Relaxed surfaces of LuNiGe (Pnma)

Miller indices refer to the conventional cell with roughly a = 6.7 Å, b = 4.2 Å, c = 7.2 Å. A slab's termination, or an adsorbate's site, needn't be the most stable one. Unless it was free, the lattice is the bulk crystal's, which may come from another functional.

A (101) slab (8 Ge, 8 Lu and 8 Ni atoms), relaxed in RPBE:
24
Lattice="4.2155 0 0 0 9.9939 0 0 0 23.2176" pbc="T T F"
Ge 3.162 2.173 7.71
Lu 3.162 9.182 7.724
Lu 1.054 4.174 7.754
Ni 1.054 7.252 8.149
Ge 3.162 6.2 8.381
Ni 1.054 1.295 8.483
Ni 3.162 4.039 9.679
Ge 1.054 9.115 9.691
Ge 1.054 3.108 10.533
Ni 3.162 8.121 10.502
Lu 3.162 1.071 10.573
Lu 1.054 6.096 10.631
Lu 3.162 3.898 12.587
Lu 1.054 8.922 12.645
Ni 1.054 1.873 12.715
Ge 3.162 6.886 12.685
Ge 3.162 0.879 13.526
Ni 1.054 5.955 13.538
Ni 3.162 8.699 14.734
Ge 1.054 3.794 14.837
Ni 3.162 2.742 15.068
Lu 1.054 0.812 15.494
Lu 3.162 5.82 15.464
Ge 1.054 7.821 15.508

A (101) slab with H added as an adsorbate (16 Ge, 1 H, 16 Lu and 16 Ni atoms), relaxed in RPBE with the first 24 atoms held:
49
Lattice="8.4309 0 0 0 9.9939 0 0 0 23.2176" pbc="T T F"
Ge 3.162 2.173 6.46
Ge 7.377 2.173 6.46
Lu 1.054 4.174 6.504
Lu 5.269 4.174 6.504
Lu 3.162 9.182 6.474
Lu 7.377 9.182 6.474
Ni 1.054 7.252 6.899
Ni 5.269 7.252 6.899
Ge 3.162 6.2 7.131
Ge 7.377 6.2 7.131
Ni 1.054 1.295 7.233
Ni 5.269 1.295 7.233
Ni 3.162 4.039 8.429
Ni 7.377 4.039 8.429
Ge 1.054 9.115 8.441
Ge 5.269 9.115 8.441
Lu 3.162 1.071 9.323
Lu 7.377 1.071 9.323
Ge 1.054 3.108 9.283
Ge 5.269 3.108 9.283
Ni 3.162 8.121 9.252
Ni 7.377 8.121 9.252
Lu 1.054 6.096 9.381
Lu 5.269 6.096 9.381
Lu 3.162 3.901 11.331
Lu 7.377 3.87 11.364
Ge 3.162 6.899 11.433
Ge 7.377 6.879 11.43
Lu 1.047 8.929 11.398
Lu 5.276 8.929 11.398
Ni 1.072 1.879 11.478
Ni 5.251 1.879 11.478
Ge 7.377 0.904 12.231
Ge 3.162 0.852 12.309
Ni 1.05 5.951 12.285
Ni 5.273 5.951 12.285
Ni 7.377 8.677 13.423
Ge 1.05 3.788 13.535
Ge 5.273 3.788 13.535
Ni 3.162 8.679 13.479
Ni 3.162 2.731 13.794
Ni 7.377 2.739 14.045
Lu 3.162 5.816 14.202
Lu 7.377 5.789 14.214
Ge 1.047 7.82 14.247
Ge 5.276 7.82 14.247
Lu 0.976 0.835 14.278
Lu 5.347 0.835 14.278
H 7.377 1.624 15.223

A (101) slab with C added as an adsorbate (1 C, 16 Ge, 16 Lu and 16 Ni atoms), relaxed in RPBE with the first 24 atoms held:
49
Lattice="8.4309 0 0 0 9.9939 0 0 0 23.2176" pbc="T T F"
Ge 3.162 2.173 6.46
Ge 7.377 2.173 6.46
Lu 1.054 4.174 6.504
Lu 5.269 4.174 6.504
Lu 3.162 9.182 6.474
Lu 7.377 9.182 6.474
Ni 1.054 7.252 6.899
Ni 5.269 7.252 6.899
Ge 3.162 6.2 7.131
Ge 7.377 6.2 7.131
Ni 1.054 1.295 7.233
Ni 5.269 1.295 7.233
Ni 3.162 4.039 8.429
Ni 7.377 4.039 8.429
Ge 1.054 9.115 8.441
Ge 5.269 9.115 8.441
Lu 3.162 1.071 9.323
Lu 7.377 1.071 9.323
Ge 1.054 3.108 9.283
Ge 5.269 3.108 9.283
Ni 3.162 8.121 9.252
Ni 7.377 8.121 9.252
Lu 1.054 6.096 9.381
Lu 5.269 6.096 9.381
Lu 7.377 3.876 11.328
Lu 3.162 3.893 11.359
Ge 7.377 6.873 11.425
Lu 1.051 8.932 11.405
Lu 5.272 8.932 11.405
Ni 1.046 1.873 11.462
Ni 5.278 1.873 11.462
Ge 3.162 6.905 11.458
Ge 3.162 0.935 12.226
Ge 7.377 0.884 12.238
Ni 1.055 5.949 12.286
Ni 5.268 5.949 12.286
Ni 7.377 8.631 13.421
Ge 1.093 3.779 13.542
Ge 5.231 3.779 13.542
Ni 3.162 8.956 13.714
Ni 7.377 2.797 13.853
Ni 3.162 2.653 13.993
Lu 3.162 5.826 14.22
Lu 7.377 5.791 14.209
Ge 1.056 7.807 14.234
Ge 5.267 7.806 14.234
Lu 0.878 0.825 14.339
Lu 5.445 0.825 14.339
C 3.162 0.785 14.409
